Relaxed structures: Fm-3m SnTe(100) on P4mm BaTiO3(100)

4 cells of SnTe(100) on 5 of BaTiO3(100), with [01-1] along [02-1]; the film is strained by +0.8% and −0.8% in the plane and +0.2% along its normal. The learned potential PET-MAD placed the film on the substrate, for up to three pairs of terminations. DFT then relaxed up to 6 Å on each side of the interface, with the rest of the substrate held and the rest of the film rigid, and the same atoms of each slab alone.

The interface (25 Ba, 75 O, 28 Sn, 28 Te and 25 Ti atoms), relaxed in r2SCAN+rVV10:
181
Lattice="-7.9523 4.0379 0 -3.9762 -8.0758 0 0 0 53.76" pbc="T T F"
O -5.971 -6.108 7.024
O -9.947 -2.07 7.024
O -5.971 -2.07 7.024
O -1.995 -2.07 7.024
O -5.971 1.968 7.024
Ba -3.967 -8.055 7.07
Ba -7.943 -4.018 7.07
Ba -3.967 -4.018 7.07
Ba -7.943 0.02 7.07
Ba -3.966 0.02 7.07
O -3.985 -6.096 8.935
Ti -5.949 -6.001 8.917
O -9.943 -4.107 8.927
O -5.966 -4.107 8.927
O -7.961 -2.058 8.935
O -3.985 -2.058 8.935
Ti -9.925 -1.964 8.917
Ti -5.949 -1.964 8.917
Ti -1.972 -1.964 8.917
O -9.943 -0.069 8.927
O -5.966 -0.069 8.927
O -1.99 -0.069 8.927
O -7.961 1.98 8.935
O -3.985 1.98 8.935
Ti -5.949 2.074 8.917
Ba -3.973 -8.062 10.975
O -5.966 -6.103 10.965
Ba -7.949 -4.024 10.975
Ba -3.973 -4.024 10.975
O -9.943 -2.065 10.965
O -5.966 -2.065 10.965
O -1.99 -2.065 10.965
Ba -7.949 0.014 10.975
Ba -3.973 0.014 10.975
O -5.966 1.973 10.965
O -3.976 -6.101 12.935
Ti -5.964 -5.989 12.935
O -9.94 -4.123 12.935
O -5.964 -4.123 12.935
O -7.952 -2.064 12.935
O -3.976 -2.063 12.935
Ti -9.94 -1.951 12.935
Ti -5.964 -1.951 12.935
Ti -1.988 -1.951 12.935
O -9.94 -0.085 12.935
O -5.964 -0.085 12.935
O -1.988 -0.085 12.935
O -7.952 1.974 12.935
O -3.976 1.974 12.935
Ti -5.964 2.087 12.935
Ba -3.976 -8.063 14.923
O -5.964 -6.101 14.923
Ba -7.952 -4.025 14.923
Ba -3.976 -4.025 14.923
O -9.94 -2.064 14.923
O -5.964 -2.063 14.923
O -1.988 -2.063 14.923
Ba -7.952 0.013 14.923
Ba -3.976 0.013 14.923
O -5.964 1.974 14.923
O -3.976 -6.101 16.911
Ti -5.964 -5.989 16.911
O -9.94 -4.123 16.911
O -5.964 -4.123 16.911
O -7.952 -2.064 16.911
O -3.976 -2.063 16.911
Ti -9.94 -1.951 16.911
Ti -5.964 -1.951 16.911
Ti -1.988 -1.951 16.911
O -9.94 -0.085 16.911
O -5.964 -0.085 16.911
O -1.988 -0.085 16.911
O -7.952 1.974 16.911
O -3.976 1.974 16.911
Ti -5.964 2.087 16.911
Ba -3.976 -8.063 18.899
O -5.964 -6.101 18.899
Ba -7.952 -4.025 18.899
Ba -3.976 -4.025 18.899
O -9.94 -2.064 18.899
O -5.964 -2.063 18.899
O -1.988 -2.063 18.899
Ba -7.952 0.013 18.899
Ba -3.976 0.013 18.899
O -5.964 1.974 18.899
Ti -6.002 2.082 20.845
O -3.934 -6.101 20.875
Ti -6.016 -5.971 20.876
O -9.923 -4.153 20.885
O -5.959 -4.121 20.882
O -7.907 -2.074 20.894
O -3.933 -2.069 20.889
Ti -6.023 -1.958 20.871
Ti -10.005 -1.935 20.883
Ti -2.033 -1.928 20.856
O -9.924 -0.096 20.896
O -5.946 -0.1 20.892
O -1.963 -0.096 20.879
O -7.913 1.962 20.897
O -3.953 1.957 20.895
O -5.909 -6.106 22.813
Ba -8.02 -4.055 22.944
Ba -11.879 -4.009 22.928
Ba -4.003 -3.976 22.938
O -9.925 -2.105 22.88
O -5.936 -2.08 22.917
O -1.992 -2.033 22.895
Ba -7.969 -0.007 22.87
Ba -3.989 -0.039 22.938
O -5.936 1.963 22.926
Ti -6.033 -5.967 24.712
O -9.901 -0.048 24.727
O -3.861 1.908 24.748
O -3.914 -6.086 24.802
O -5.96 -4.128 24.761
O -7.99 -2.075 24.825
Ti -6.199 -2.019 24.831
Ti -1.89 -1.851 24.765
Ti -10.054 -1.784 24.811
O -1.885 -0.055 24.759
O -7.88 1.879 24.828
Ti -6.011 1.892 24.796
O -5.969 -0.18 24.877
O -9.874 -4.356 25.207
O -3.736 -2.076 25.244
Sn -9.697 -4.122 27.404
Sn -3.773 -2.06 27.447
Te -6.652 -2.891 27.713
Te -4.768 1.09 27.733
Sn -5.466 -6.144 27.767
Te -2.709 -5.014 27.758
Te -0.721 -0.939 27.787
Sn -7.574 -0.012 27.844
Te -5.712 -5.953 30.672
Sn -2.682 -5.013 30.843
Sn -6.641 -2.918 30.85
Sn -0.714 -0.942 30.823
Te -7.699 0.096 30.812
Sn -4.716 1.094 30.794
Te -9.684 -3.938 30.906
Te -3.724 -1.909 30.928
Sn -5.708 -5.96 34.015
Te -2.726 -4.95 34.015
Sn -9.684 -3.941 34.015
Te -6.702 -2.932 34.015
Sn -3.72 -1.922 34.015
Te -0.738 -0.912 34.015
Sn -7.696 0.097 34.015
Te -4.714 1.106 34.015
Te -5.708 -5.96 37.19
Sn -2.726 -4.95 37.19
Te -9.684 -3.941 37.19
Sn -6.702 -2.932 37.19
Te -3.72 -1.922 37.19
Sn -0.738 -0.912 37.19
Te -7.696 0.097 37.19
Sn -4.714 1.106 37.19
Sn -5.708 -5.96 40.365
Te -2.726 -4.95 40.365
Sn -9.684 -3.941 40.365
Te -6.702 -2.932 40.365
Sn -3.72 -1.922 40.365
Te -0.738 -0.912 40.365
Sn -7.696 0.097 40.365
Te -4.714 1.106 40.365
Te -5.717 -5.974 43.597
Te -9.693 -3.956 43.597
Te -3.729 -1.937 43.597
Te -7.705 0.082 43.597
Sn -2.733 -4.955 43.662
Sn -6.709 -2.936 43.662
Sn -0.745 -0.917 43.662
Sn -4.721 1.101 43.662
Sn -5.713 -5.949 46.58
Sn -9.689 -3.93 46.58
Sn -3.724 -1.911 46.58
Sn -7.701 0.108 46.58
Te -2.733 -4.966 46.684
Te -6.709 -2.947 46.684
Te -0.745 -0.928 46.684
Te -4.721 1.091 46.684

The strained slab of Fm-3m SnTe(100) alone (28 Sn and 28 Te atoms), relaxed in r2SCAN+rVV10:
56
Lattice="-7.9523 4.0379 0 -3.9762 -8.0758 0 0 0 32" pbc="T T F"
Te -2.692 -4.933 6.527
Te -6.671 -2.913 6.528
Te -0.708 -0.894 6.527
Te -4.68 1.124 6.528
Sn -5.693 -6.062 6.647
Sn -9.669 -4.045 6.647
Sn -3.705 -2.026 6.648
Sn -7.681 -0.005 6.649
Sn -2.689 -4.967 9.535
Sn -6.667 -2.946 9.536
Sn -0.703 -0.927 9.535
Sn -4.678 1.09 9.536
Te -5.663 -5.926 9.613
Te -9.64 -3.91 9.613
Te -3.676 -1.892 9.613
Te -7.651 0.131 9.613
Sn -5.662 -5.969 12.823
Te -2.68 -4.959 12.823
Sn -9.638 -3.95 12.823
Te -6.656 -2.94 12.823
Sn -3.674 -1.931 12.823
Te -0.692 -0.921 12.823
Sn -7.65 0.088 12.823
Te -4.668 1.098 12.823
Te -5.662 -5.969 15.998
Sn -2.68 -4.959 15.998
Te -9.638 -3.95 15.998
Sn -6.656 -2.94 15.998
Te -3.674 -1.931 15.998
Sn -0.692 -0.921 15.998
Te -7.65 0.088 15.998
Sn -4.668 1.098 15.998
Sn -5.662 -5.969 19.173
Te -2.68 -4.959 19.173
Sn -9.638 -3.95 19.173
Te -6.656 -2.94 19.173
Sn -3.674 -1.931 19.173
Te -0.692 -0.921 19.173
Sn -7.65 0.088 19.173
Te -4.668 1.098 19.173
Te -5.672 -5.983 22.405
Te -9.648 -3.964 22.405
Te -3.683 -1.945 22.405
Te -7.66 0.074 22.405
Sn -2.687 -4.964 22.47
Sn -6.663 -2.945 22.47
Sn -0.699 -0.926 22.47
Sn -4.675 1.093 22.47
Sn -5.667 -5.957 25.388
Sn -9.643 -3.938 25.388
Sn -3.679 -1.919 25.388
Sn -7.655 0.1 25.388
Te -2.687 -4.975 25.492
Te -6.664 -2.956 25.492
Te -0.699 -0.937 25.492
Te -4.675 1.082 25.492

The interface (25 Ba, 75 O, 28 Sn, 28 Te and 25 Ti atoms), relaxed in r2SCAN+rVV10:
181
Lattice="-7.9523 4.0379 0 -3.9762 -8.0758 0 0 0 53.76" pbc="T T F"
O -3.88 -6.147 6.743
O -7.856 -2.109 6.743
O -3.88 -2.109 6.743
O -7.856 1.929 6.743
O -3.88 1.929 6.743
O -9.894 -4.188 6.765
O -5.917 -4.189 6.765
O -9.893 -0.151 6.765
O -5.917 -0.151 6.765
O -1.941 -0.151 6.765
Ti -6.04 -5.98 6.875
Ti -10.016 -1.942 6.875
Ti -6.04 -1.942 6.875
Ti -2.064 -1.942 6.875
Ti -6.04 2.096 6.875
Ba -7.971 -4.029 8.676
Ba -3.995 -4.029 8.676
Ba -7.971 0.009 8.676
Ba -3.995 0.009 8.676
Ba -0.019 0.009 8.676
O -5.942 -6.109 8.756
O -9.918 -2.072 8.756
O -5.942 -2.072 8.756
O -1.966 -2.072 8.756
O -5.942 1.966 8.756
O -3.928 -6.114 10.743
O -9.921 -4.141 10.746
O -5.945 -4.141 10.746
O -7.904 -2.076 10.743
O -3.928 -2.076 10.743
O -9.921 -0.103 10.746
O -5.945 -0.103 10.746
O -1.969 -0.103 10.746
O -7.904 1.962 10.743
O -3.928 1.962 10.743
Ti -6.033 -5.975 10.761
Ti -10.009 -1.937 10.761
Ti -6.033 -1.937 10.761
Ti -2.057 -1.937 10.761
Ti -6.033 2.101 10.761
Ba -3.976 -8.063 12.729
O -5.964 -6.101 12.729
Ba -7.952 -4.025 12.729
Ba -3.976 -4.025 12.729
O -9.94 -2.064 12.729
O -5.964 -2.063 12.729
O -1.988 -2.063 12.729
Ba -7.952 0.013 12.729
Ba -3.976 0.013 12.729
O -5.964 1.974 12.729
O -3.976 -6.101 14.717
Ti -5.964 -5.989 14.717
O -9.94 -4.123 14.717
O -5.964 -4.123 14.717
O -7.952 -2.064 14.717
O -3.976 -2.063 14.717
Ti -9.94 -1.951 14.717
Ti -5.964 -1.951 14.717
Ti -1.988 -1.951 14.717
O -9.94 -0.085 14.717
O -5.964 -0.085 14.717
O -1.988 -0.085 14.717
O -7.952 1.974 14.717
O -3.976 1.974 14.717
Ti -5.964 2.087 14.717
Ba -3.976 -8.063 16.705
O -5.964 -6.101 16.705
Ba -7.952 -4.025 16.705
Ba -3.976 -4.025 16.705
O -9.94 -2.064 16.705
O -5.964 -2.063 16.705
O -1.988 -2.063 16.705
Ba -7.952 0.013 16.705
Ba -3.976 0.013 16.705
O -5.964 1.974 16.705
O -3.976 -6.101 18.693
Ti -5.964 -5.989 18.693
O -9.94 -4.123 18.693
O -5.964 -4.123 18.693
O -7.952 -2.064 18.693
O -3.976 -2.063 18.693
Ti -9.94 -1.951 18.693
Ti -5.964 -1.951 18.693
Ti -1.988 -1.951 18.693
O -9.94 -0.085 18.693
O -5.964 -0.085 18.693
O -1.988 -0.085 18.693
O -7.952 1.974 18.693
O -3.976 1.974 18.693
Ti -5.964 2.087 18.693
Ba -3.974 -8.069 20.66
O -5.964 -6.102 20.681
Ba -7.952 -4.027 20.658
Ba -3.976 -4.027 20.66
O -9.943 -2.064 20.655
O -5.962 -2.068 20.657
O -1.988 -2.059 20.673
Ba -7.953 0.012 20.657
Ba -3.978 0.012 20.659
O -5.963 1.974 20.66
O -3.98 -6.095 22.686
Ti -5.957 -6.008 22.713
O -9.938 -4.107 22.68
O -5.962 -4.115 22.706
O -7.949 -2.056 22.675
O -3.974 -2.059 22.682
Ti -9.941 -1.968 22.71
Ti -5.97 -1.953 22.712
Ti -1.999 -1.968 22.715
O -9.942 -0.065 22.695
O -5.967 -0.061 22.681
O -1.986 -0.07 22.709
O -7.958 1.98 22.7
O -3.964 1.981 22.7
Ti -5.962 2.075 22.719
Ba -11.915 -4.036 24.575
Ba -7.933 -4.013 24.565
Ba -3.986 -4.03 24.579
O -9.935 -2.083 24.578
O -2.013 -2.079 24.633
O -5.967 -2.044 24.588
Ba -7.972 0.027 24.569
Ba -3.983 0.014 24.563
O -5.961 1.979 24.597
O -5.939 -6.104 24.654
Sn -5.184 -6.289 27.933
Te -9.987 -1.37 27.949
Te -6.069 -3.425 27.977
Sn -2.9 -2.39 28.007
Te -8.019 2.588 28.023
Te -4.042 0.661 28.089
Sn -9.007 -4.459 28.15
Sn -7.031 -0.337 28.17
Te -5.021 -6.406 31.009
Sn -6.003 -3.408 31.01
Te -3.029 -2.391 31.032
Sn -10.017 -1.358 30.953
Sn -8.021 2.691 31.045
Te -8.998 -4.408 31.087
Te -7.007 -0.354 31.102
Sn -4.009 0.636 31.092
Sn -4.997 -6.41 34.285
Sn -8.973 -4.391 34.285
Te -5.991 -3.381 34.285
Sn -3.009 -2.372 34.285
Te -9.967 -1.362 34.285
Sn -6.985 -0.353 34.285
Te -4.003 0.657 34.285
Te -7.979 2.676 34.285
Te -4.997 -6.41 37.46
Te -8.973 -4.391 37.46
Sn -5.991 -3.381 37.46
Te -3.009 -2.372 37.46
Sn -9.967 -1.362 37.46
Te -6.985 -0.353 37.46
Sn -4.003 0.657 37.46
Sn -7.979 2.676 37.46
Sn -4.997 -6.41 40.635
Sn -8.973 -4.391 40.635
Te -5.991 -3.381 40.635
Sn -3.009 -2.372 40.635
Te -9.967 -1.362 40.635
Sn -6.985 -0.353 40.635
Te -4.003 0.657 40.635
Te -7.979 2.676 40.635
Te -5.007 -6.424 43.867
Te -8.983 -4.405 43.867
Sn -5.998 -3.386 43.932
Te -3.018 -2.386 43.867
Sn -9.974 -1.367 43.932
Te -6.995 -0.367 43.867
Sn -4.01 0.652 43.932
Sn -7.986 2.671 43.932
Sn -5.002 -6.398 46.85
Sn -8.978 -4.379 46.85
Sn -3.014 -2.36 46.85
Sn -6.99 -0.341 46.85
Te -5.998 -3.397 46.954
Te -9.975 -1.378 46.954
Te -4.01 0.641 46.954
Te -7.987 2.66 46.954
